Relaxed surfaces of Cu13Ge2 (C2/m)

Miller indices refer to the conventional cell with roughly a = 18.1 Å, b = 3.6 Å, c = 5.7 Å, beta = 108.4°. A slab's termination, or an adsorbate's site, needn't be the most stable one. Unless it was free, the lattice is the bulk crystal's, which may come from another functional.

A (511) slab with F added as an adsorbate (Cu65FGe10), relaxed in r2SCAN with the first 45 atoms held:
76
Lattice="6.7562 0 0 2.5494 12.648 0 0 0 22.5761" pbc="T T F"
Ge 7.141 2.516 5.706
Ge 6.235 9.268 5.709
Cu 2.268 0.812 5.884
Cu 4.701 1.655 5.885
Cu 2.777 3.331 5.91
Cu 5.199 4.164 5.893
Cu 7.622 5.007 5.903
Cu 3.288 5.855 5.923
Cu 5.73 6.701 5.875
Cu 8.133 7.543 5.882
Cu 3.81 8.404 5.904
Cu 8.651 10.066 5.875
Cu 4.308 10.914 5.909
Cu 6.726 11.764 5.896
Cu 9.177 12.612 5.877
Ge 5.138 0.215 7.948
Cu 3.226 1.897 7.946
Cu 3.732 4.393 7.94
Cu 6.128 5.28 7.947
Cu 1.77 6.119 7.923
Cu 2.822 11.168 7.917
Cu 5.211 12.048 7.944
Cu 0.808 1.095 7.969
Cu 5.663 2.77 7.976
Cu 1.289 3.572 7.969
Ge 4.241 6.978 7.972
Cu 6.681 7.818 7.952
Cu 2.323 8.665 7.954
Cu 4.772 9.514 7.986
Cu 7.16 10.306 7.956
Cu 3.642 0.508 10.041
Cu 6.073 1.322 10.038
Cu 1.747 2.136 10.035
Cu 4.159 3.01 10.045
Cu 6.559 3.856 10.039
Ge 2.238 4.694 10.012
Cu 7.094 6.391 10.034
Cu 2.742 7.246 10.012
Cu 7.601 8.9 10.042
Cu 3.238 9.787 10.021
Cu 8.136 11.436 10.037
Cu 3.779 12.282 10.031
Cu 4.701 5.505 10.055
Cu 5.196 8.046 10.064
Ge 5.7 10.597 10.064
Cu 2.162 0.757 12.118
Cu 4.583 1.551 12.108
Ge 6.999 2.441 12.119
Cu 2.723 3.248 12.126
Cu 7.533 4.994 12.119
Cu 3.163 5.77 12.074
Cu 5.616 6.618 12.104
Cu 8.026 7.491 12.141
Ge 3.693 8.332 12.125
Cu 8.574 10.012 12.147
Cu 6.649 11.724 12.087
Cu 9.037 12.512 12.124
Cu 5.111 4.123 12.152
Cu 6.15 9.171 12.174
Cu 4.203 10.896 12.157
Cu 4.137 6.833 14.127
Cu 7.055 10.317 14.134
Cu 5.185 12.02 14.133
Cu 0.705 1.041 14.188
Cu 3.123 1.862 14.194
Cu 5.519 2.686 14.2
Cu 1.211 3.529 14.182
Cu 3.627 4.369 14.164
Cu 6.043 5.202 14.199
Cu 6.545 7.703 14.179
Cu 4.734 9.418 14.194
Cu 2.717 11.248 14.231
Cu 2.129 8.494 14.252
Ge 4.994 0.17 14.367
Ge 1.697 5.986 14.37
F 3.185 9.711 15.513

A (511) slab with F added as an adsorbate (Cu65FGe10), relaxed in r2SCAN with the first 45 atoms held:
76
Lattice="6.7562 0 0 2.5494 12.648 0 0 0 22.5761" pbc="T T F"
Ge 7.141 2.516 5.706
Ge 6.235 9.268 5.709
Cu 2.268 0.812 5.884
Cu 4.701 1.655 5.885
Cu 2.777 3.331 5.91
Cu 5.199 4.164 5.893
Cu 7.622 5.007 5.903
Cu 3.288 5.855 5.923
Cu 5.73 6.701 5.875
Cu 8.133 7.543 5.882
Cu 3.81 8.404 5.904
Cu 8.651 10.066 5.875
Cu 4.308 10.914 5.909
Cu 6.726 11.764 5.896
Cu 9.177 12.612 5.877
Ge 5.138 0.215 7.948
Cu 3.226 1.897 7.946
Cu 3.732 4.393 7.94
Cu 6.128 5.28 7.947
Cu 1.77 6.119 7.923
Cu 2.822 11.168 7.917
Cu 5.211 12.048 7.944
Cu 0.808 1.095 7.969
Cu 5.663 2.77 7.976
Cu 1.289 3.572 7.969
Ge 4.241 6.978 7.972
Cu 6.681 7.818 7.952
Cu 2.323 8.665 7.954
Cu 4.772 9.514 7.986
Cu 7.16 10.306 7.956
Cu 3.642 0.508 10.041
Cu 6.073 1.322 10.038
Cu 1.747 2.136 10.035
Cu 4.159 3.01 10.045
Cu 6.559 3.856 10.039
Ge 2.238 4.694 10.012
Cu 7.094 6.391 10.034
Cu 2.742 7.246 10.012
Cu 7.601 8.9 10.042
Cu 3.238 9.787 10.021
Cu 8.136 11.436 10.037
Cu 3.779 12.282 10.031
Cu 4.701 5.505 10.055
Cu 5.196 8.046 10.064
Ge 5.7 10.597 10.064
Cu 2.16 0.754 12.123
Cu 4.573 1.552 12.108
Ge 6.998 2.43 12.118
Cu 2.72 3.251 12.125
Cu 5.108 4.114 12.147
Cu 7.534 4.986 12.103
Cu 3.175 5.791 12.123
Cu 5.608 6.628 12.138
Cu 8.035 7.488 12.14
Ge 3.707 8.319 12.101
Cu 8.574 10.004 12.14
Cu 6.653 11.731 12.092
Cu 9.032 12.529 12.083
Cu 6.151 9.175 12.172
Cu 4.214 10.891 12.159
Cu 0.686 1.005 14.192
Cu 3.115 1.843 14.196
Cu 5.511 2.671 14.202
Cu 1.197 3.499 14.169
Cu 3.617 4.355 14.169
Cu 6.031 5.186 14.184
Cu 4.147 6.824 14.219
Cu 6.604 7.726 14.165
Cu 2.16 8.629 14.247
Cu 4.702 9.509 14.196
Cu 7.078 10.324 14.151
Cu 2.72 11.197 14.154
Cu 5.168 12 14.158
Ge 1.654 5.949 14.34
Ge 4.996 0.153 14.376
F 3.734 8.364 15.575

A (511) slab with F added as an adsorbate (Cu65FGe10), relaxed in r2SCAN with the first 45 atoms held:
76
Lattice="6.7562 0 0 2.5494 12.648 0 0 0 22.5761" pbc="T T F"
Ge 7.141 2.516 5.706
Ge 6.235 9.268 5.709
Cu 2.268 0.812 5.884
Cu 4.701 1.655 5.885
Cu 2.777 3.331 5.91
Cu 5.199 4.164 5.893
Cu 7.622 5.007 5.903
Cu 3.288 5.855 5.923
Cu 5.73 6.701 5.875
Cu 8.133 7.543 5.882
Cu 3.81 8.404 5.904
Cu 8.651 10.066 5.875
Cu 4.308 10.914 5.909
Cu 6.726 11.764 5.896
Cu 9.177 12.612 5.877
Ge 5.138 0.215 7.948
Cu 3.226 1.897 7.946
Cu 3.732 4.393 7.94
Cu 6.128 5.28 7.947
Cu 1.77 6.119 7.923
Cu 2.822 11.168 7.917
Cu 5.211 12.048 7.944
Cu 0.808 1.095 7.969
Cu 5.663 2.77 7.976
Cu 1.289 3.572 7.969
Ge 4.241 6.978 7.972
Cu 6.681 7.818 7.952
Cu 2.323 8.665 7.954
Cu 4.772 9.514 7.986
Cu 7.16 10.306 7.956
Cu 3.642 0.508 10.041
Cu 6.073 1.322 10.038
Cu 1.747 2.136 10.035
Cu 4.159 3.01 10.045
Cu 6.559 3.856 10.039
Ge 2.238 4.694 10.012
Cu 7.094 6.391 10.034
Cu 2.742 7.246 10.012
Cu 7.601 8.9 10.042
Cu 3.238 9.787 10.021
Cu 8.136 11.436 10.037
Cu 3.779 12.282 10.031
Cu 4.701 5.505 10.055
Cu 5.196 8.046 10.064
Ge 5.7 10.597 10.064
Cu 2.155 0.757 12.112
Cu 4.577 1.573 12.123
Ge 6.97 2.448 12.149
Cu 2.731 3.263 12.135
Cu 7.498 4.997 12.131
Cu 3.163 5.774 12.114
Cu 5.607 6.63 12.135
Cu 8.014 7.486 12.117
Ge 3.69 8.335 12.089
Cu 6.162 9.189 12.144
Cu 8.562 10.021 12.124
Cu 4.203 10.91 12.134
Cu 6.646 11.732 12.098
Cu 9.03 12.525 12.089
Cu 5.104 4.133 12.19
Cu 1.235 3.515 14.149
Cu 0.702 0.968 14.179
Cu 3.097 1.805 14.171
Cu 3.577 4.403 14.208
Cu 4.118 6.955 14.151
Cu 6.552 7.797 14.191
Cu 2.203 8.614 14.202
Cu 4.64 9.457 14.156
Cu 7.064 10.291 14.169
Cu 2.729 11.132 14.183
Cu 5.154 11.95 14.162
Ge 4.996 0.109 14.335
Cu 5.536 2.597 14.263
Cu 6.089 5.311 14.256
Ge 1.701 6.058 14.331
F 5.094 4.089 15.596

A (511) slab with F added as an adsorbate (Cu65FGe10), relaxed in r2SCAN with the first 45 atoms held:
76
Lattice="6.7562 0 0 2.5494 12.648 0 0 0 22.5761" pbc="T T F"
Ge 7.141 2.516 5.706
Ge 6.235 9.268 5.709
Cu 2.268 0.812 5.884
Cu 4.701 1.655 5.885
Cu 2.777 3.331 5.91
Cu 5.199 4.164 5.893
Cu 7.622 5.007 5.903
Cu 3.288 5.855 5.923
Cu 5.73 6.701 5.875
Cu 8.133 7.543 5.882
Cu 3.81 8.404 5.904
Cu 8.651 10.066 5.875
Cu 4.308 10.914 5.909
Cu 6.726 11.764 5.896
Cu 9.177 12.612 5.877
Ge 5.138 0.215 7.948
Cu 3.226 1.897 7.946
Cu 3.732 4.393 7.94
Cu 6.128 5.28 7.947
Cu 1.77 6.119 7.923
Cu 2.822 11.168 7.917
Cu 5.211 12.048 7.944
Cu 0.808 1.095 7.969
Cu 5.663 2.77 7.976
Cu 1.289 3.572 7.969
Ge 4.241 6.978 7.972
Cu 6.681 7.818 7.952
Cu 2.323 8.665 7.954
Cu 4.772 9.514 7.986
Cu 7.16 10.306 7.956
Cu 3.642 0.508 10.041
Cu 6.073 1.322 10.038
Cu 1.747 2.136 10.035
Cu 4.159 3.01 10.045
Cu 6.559 3.856 10.039
Ge 2.238 4.694 10.012
Cu 7.094 6.391 10.034
Cu 2.742 7.246 10.012
Cu 7.601 8.9 10.042
Cu 3.238 9.787 10.021
Cu 8.136 11.436 10.037
Cu 3.779 12.282 10.031
Cu 4.701 5.505 10.055
Cu 5.196 8.046 10.064
Ge 5.7 10.597 10.064
Cu 2.181 0.754 12.135
Cu 4.58 1.569 12.083
Ge 6.997 2.423 12.14
Cu 2.722 3.246 12.14
Cu 7.534 4.991 12.121
Cu 3.172 5.784 12.097
Cu 5.619 6.637 12.128
Cu 8.021 7.487 12.13
Ge 3.706 8.334 12.117
Cu 8.572 10.04 12.13
Cu 6.654 11.731 12.091
Cu 9.044 12.535 12.08
Cu 5.118 4.131 12.165
Cu 6.178 9.197 12.163
Cu 4.215 10.921 12.152
Cu 0.689 0.981 14.19
Cu 3.171 1.818 14.196
Cu 5.528 2.65 14.203
Cu 1.225 3.526 14.176
Cu 3.639 4.381 14.168
Cu 6.052 5.233 14.2
Cu 4.136 6.909 14.18
Cu 6.571 7.776 14.199
Cu 2.222 8.623 14.2
Cu 4.666 9.467 14.162
Cu 7.095 10.349 14.169
Cu 2.73 11.178 14.185
Cu 5.216 11.989 14.168
Ge 1.706 6.034 14.354
Ge 5.037 0.155 14.907
F 5.097 0.161 16.677

A (51-2) slab with F added as an adsorbate (Cu65FGe10), relaxed in r2SCAN with the first 45 atoms held:
76
Lattice="9.1975 0 0 -0.2317 9.2782 0 0 0 22.5913" pbc="T T F"
Ge 1.471 5.732 5.711
Ge 5.767 6.967 5.714
Cu 5.314 0.177 5.855
Cu 2.854 0.82 5.914
Cu 0.379 1.417 5.893
Cu 7.115 2.064 5.91
Cu 4.636 2.656 5.922
Cu 2.171 3.275 5.923
Cu 8.89 3.897 5.918
Cu 6.419 4.515 5.91
Cu 3.939 5.123 5.897
Cu 8.23 6.368 5.889
Cu 3.317 7.589 5.855
Cu 0.829 8.214 5.889
Cu 7.577 8.836 5.876
Ge 6.72 0.599 7.941
Cu 1.778 1.889 7.948
Cu 8.564 2.494 7.947
Cu 6.065 3.13 7.942
Cu 5.35 5.6 7.941
Ge 2.253 8.638 7.941
Cu 0.003 0 7.95
Cu 4.273 1.243 7.959
Cu 3.605 3.728 7.964
Cu 1.129 4.371 7.96
Cu 7.847 4.957 7.974
Cu 2.879 6.167 7.985
Cu 0.409 6.792 7.983
Cu 7.163 7.402 7.955
Cu 4.703 8.018 7.979
Cu 1.373 0.449 10.041
Cu 8.152 1.058 10.037
Ge 3.203 2.31 10.035
Cu 0.734 2.928 10.046
Cu 5.012 4.178 10.023
Cu 6.789 6.052 10.01
Cu 4.335 6.626 10.036
Cu 8.575 7.866 10.032
Cu 5.653 1.678 10.068
Ge 7.462 3.545 10.056
Cu 2.513 4.798 10.054
Cu 0.094 5.407 10.05
Cu 1.859 7.268 10.059
Cu 6.098 8.508 10.056
Cu 3.644 9.082 10.081
Cu 5.319 0.251 12.139
Cu 2.813 0.896 12.104
Cu 0.334 1.486 12.109
Cu 7.045 2.148 12.139
Cu 8.886 3.965 12.125
Cu 1.462 5.853 12.126
Ge 8.183 6.504 12.131
Cu 5.727 7.104 12.136
Cu 3.27 7.737 12.129
Cu 0.823 8.341 12.102
Cu 7.552 8.97 12.094
Cu 4.599 2.742 12.167
Cu 2.114 3.367 12.167
Cu 6.377 4.625 12.166
Ge 3.953 5.248 12.162
Cu 4.224 1.295 14.145
Cu 7.855 5.057 14.145
Cu 6.727 0.719 14.181
Cu 1.746 1.924 14.163
Cu 8.509 2.576 14.156
Cu 6.087 3.138 14.202
Cu 3.451 3.738 14.22
Cu 1.063 4.444 14.192
Cu 2.822 6.323 14.169
Cu 0.408 6.926 14.202
Cu 7.159 7.578 14.228
Cu 2.191 8.759 14.206
Cu 5.382 5.834 14.311
Ge 9.19 0.123 14.38
Ge 4.661 8.196 14.39
F 4.959 4.239 15.515

A (51-2) slab with F added as an adsorbate (Cu65FGe10), relaxed in r2SCAN with the first 45 atoms held:
76
Lattice="9.1975 0 0 -0.2317 9.2782 0 0 0 22.5913" pbc="T T F"
Ge 1.471 5.732 5.711
Ge 5.767 6.967 5.714
Cu 5.314 0.177 5.855
Cu 2.854 0.82 5.914
Cu 0.379 1.417 5.893
Cu 7.115 2.064 5.91
Cu 4.636 2.656 5.922
Cu 2.171 3.275 5.923
Cu 8.89 3.897 5.918
Cu 6.419 4.515 5.91
Cu 3.939 5.123 5.897
Cu 8.23 6.368 5.889
Cu 3.317 7.589 5.855
Cu 0.829 8.214 5.889
Cu 7.577 8.836 5.876
Ge 6.72 0.599 7.941
Cu 1.778 1.889 7.948
Cu 8.564 2.494 7.947
Cu 6.065 3.13 7.942
Cu 5.35 5.6 7.941
Ge 2.253 8.638 7.941
Cu 0.003 0 7.95
Cu 4.273 1.243 7.959
Cu 3.605 3.728 7.964
Cu 1.129 4.371 7.96
Cu 7.847 4.957 7.974
Cu 2.879 6.167 7.985
Cu 0.409 6.792 7.983
Cu 7.163 7.402 7.955
Cu 4.703 8.018 7.979
Cu 1.373 0.449 10.041
Cu 8.152 1.058 10.037
Ge 3.203 2.31 10.035
Cu 0.734 2.928 10.046
Cu 5.012 4.178 10.023
Cu 6.789 6.052 10.01
Cu 4.335 6.626 10.036
Cu 8.575 7.866 10.032
Cu 5.653 1.678 10.068
Ge 7.462 3.545 10.056
Cu 2.513 4.798 10.054
Cu 0.094 5.407 10.05
Cu 1.859 7.268 10.059
Cu 6.098 8.508 10.056
Cu 3.644 9.082 10.081
Cu 5.319 0.26 12.13
Cu 2.817 0.89 12.105
Cu 0.334 1.483 12.12
Cu 7.062 2.129 12.106
Cu 8.884 3.963 12.123
Ge 3.94 5.255 12.135
Ge 8.186 6.498 12.127
Cu 5.723 7.101 12.139
Cu 0.822 8.346 12.098
Cu 7.55 8.962 12.105
Cu 4.592 2.745 12.159
Cu 2.111 3.365 12.163
Cu 6.376 4.623 12.152
Cu 1.479 5.857 12.158
Cu 3.268 7.719 12.165
Cu 6.062 3.167 14.142
Cu 6.74 0.742 14.184
Cu 4.241 1.33 14.161
Cu 1.753 1.928 14.162
Cu 8.495 2.576 14.161
Cu 3.52 3.704 14.218
Cu 1.037 4.425 14.171
Cu 7.819 5.037 14.164
Cu 0.383 6.933 14.186
Cu 7.125 7.556 14.237
Cu 2.191 8.772 14.201
Cu 5.412 5.71 14.278
Cu 2.804 6.344 14.259
Ge 4.683 8.237 14.341
Ge 9.184 0.126 14.393
F 3.882 5.151 15.586

A (51-2) slab with F added as an adsorbate (Cu65FGe10), relaxed in r2SCAN with the first 45 atoms held:
76
Lattice="9.1975 0 0 -0.2317 9.2782 0 0 0 22.5913" pbc="T T F"
Ge 1.471 5.732 5.711
Ge 5.767 6.967 5.714
Cu 5.314 0.177 5.855
Cu 2.854 0.82 5.914
Cu 0.379 1.417 5.893
Cu 7.115 2.064 5.91
Cu 4.636 2.656 5.922
Cu 2.171 3.275 5.923
Cu 8.89 3.897 5.918
Cu 6.419 4.515 5.91
Cu 3.939 5.123 5.897
Cu 8.23 6.368 5.889
Cu 3.317 7.589 5.855
Cu 0.829 8.214 5.889
Cu 7.577 8.836 5.876
Ge 6.72 0.599 7.941
Cu 1.778 1.889 7.948
Cu 8.564 2.494 7.947
Cu 6.065 3.13 7.942
Cu 5.35 5.6 7.941
Ge 2.253 8.638 7.941
Cu 0.003 0 7.95
Cu 4.273 1.243 7.959
Cu 3.605 3.728 7.964
Cu 1.129 4.371 7.96
Cu 7.847 4.957 7.974
Cu 2.879 6.167 7.985
Cu 0.409 6.792 7.983
Cu 7.163 7.402 7.955
Cu 4.703 8.018 7.979
Cu 1.373 0.449 10.041
Cu 8.152 1.058 10.037
Ge 3.203 2.31 10.035
Cu 0.734 2.928 10.046
Cu 5.012 4.178 10.023
Cu 6.789 6.052 10.01
Cu 4.335 6.626 10.036
Cu 8.575 7.866 10.032
Cu 5.653 1.678 10.068
Ge 7.462 3.545 10.056
Cu 2.513 4.798 10.054
Cu 0.094 5.407 10.05
Cu 1.859 7.268 10.059
Cu 6.098 8.508 10.056
Cu 3.644 9.082 10.081
Cu 5.305 0.25 12.149
Cu 2.814 0.91 12.098
Cu 0.333 1.483 12.115
Cu 7.055 2.13 12.113
Cu 4.6 2.72 12.126
Cu 6.37 4.61 12.113
Cu 5.739 7.114 12.093
Cu 0.825 8.336 12.119
Cu 7.541 8.976 12.097
Cu 2.09 3.384 12.156
Cu 8.893 3.978 12.153
Ge 3.916 5.282 12.179
Cu 1.458 5.866 12.171
Ge 8.198 6.505 12.183
Cu 3.265 7.728 12.153
Cu 7.761 5.028 14.149
Cu 6.716 0.741 14.191
Cu 4.243 1.345 14.18
Cu 1.771 1.956 14.162
Cu 8.47 2.573 14.156
Cu 6.021 3.192 14.155
Cu 3.581 3.765 14.153
Cu 1.054 4.36 14.245
Cu 5.356 5.681 14.23
Cu 7.078 7.557 14.23
Cu 2.206 8.818 14.175
Cu 2.92 6.346 14.271
Cu 0.347 7.002 14.254
Ge 9.173 0.157 14.371
Ge 4.667 8.187 14.384
F 1.42 5.845 15.603

A (51-2) slab with F added as an adsorbate (Cu65FGe10), relaxed in r2SCAN with the first 45 atoms held:
76
Lattice="9.1975 0 0 -0.2317 9.2782 0 0 0 22.5913" pbc="T T F"
Ge 1.471 5.732 5.711
Ge 5.767 6.967 5.714
Cu 5.314 0.177 5.855
Cu 2.854 0.82 5.914
Cu 0.379 1.417 5.893
Cu 7.115 2.064 5.91
Cu 4.636 2.656 5.922
Cu 2.171 3.275 5.923
Cu 8.89 3.897 5.918
Cu 6.419 4.515 5.91
Cu 3.939 5.123 5.897
Cu 8.23 6.368 5.889
Cu 3.317 7.589 5.855
Cu 0.829 8.214 5.889
Cu 7.577 8.836 5.876
Ge 6.72 0.599 7.941
Cu 1.778 1.889 7.948
Cu 8.564 2.494 7.947
Cu 6.065 3.13 7.942
Cu 5.35 5.6 7.941
Ge 2.253 8.638 7.941
Cu 0.003 0 7.95
Cu 4.273 1.243 7.959
Cu 3.605 3.728 7.964
Cu 1.129 4.371 7.96
Cu 7.847 4.957 7.974
Cu 2.879 6.167 7.985
Cu 0.409 6.792 7.983
Cu 7.163 7.402 7.955
Cu 4.703 8.018 7.979
Cu 1.373 0.449 10.041
Cu 8.152 1.058 10.037
Ge 3.203 2.31 10.035
Cu 0.734 2.928 10.046
Cu 5.012 4.178 10.023
Cu 6.789 6.052 10.01
Cu 4.335 6.626 10.036
Cu 8.575 7.866 10.032
Cu 5.653 1.678 10.068
Ge 7.462 3.545 10.056
Cu 2.513 4.798 10.054
Cu 0.094 5.407 10.05
Cu 1.859 7.268 10.059
Cu 6.098 8.508 10.056
Cu 3.644 9.082 10.081
Cu 2.799 0.892 12.118
Cu 0.335 1.482 12.112
Cu 7.067 2.118 12.128
Cu 4.601 2.721 12.145
Cu 2.099 3.355 12.149
Cu 6.392 4.613 12.134
Cu 1.459 5.851 12.148
Cu 5.727 7.111 12.117
Cu 3.262 7.734 12.146
Cu 0.825 8.33 12.08
Cu 7.539 8.962 12.082
Cu 5.312 0.253 12.152
Cu 8.885 3.961 12.151
Ge 3.935 5.254 12.153
Ge 8.182 6.507 12.166
Cu 6.753 0.714 14.192
Cu 4.229 1.324 14.172
Cu 1.733 1.925 14.169
Cu 8.498 2.537 14.167
Cu 6.025 3.183 14.157
Cu 3.543 3.777 14.177
Cu 1.081 4.43 14.2
Cu 7.809 5.025 14.18
Cu 5.349 5.677 14.233
Cu 2.845 6.301 14.223
Cu 0.395 6.955 14.205
Cu 7.13 7.562 14.238
Cu 2.154 8.769 14.204
Ge 4.663 8.163 14.377
Ge 9.18 0.101 14.907
F 9.148 0.141 16.678
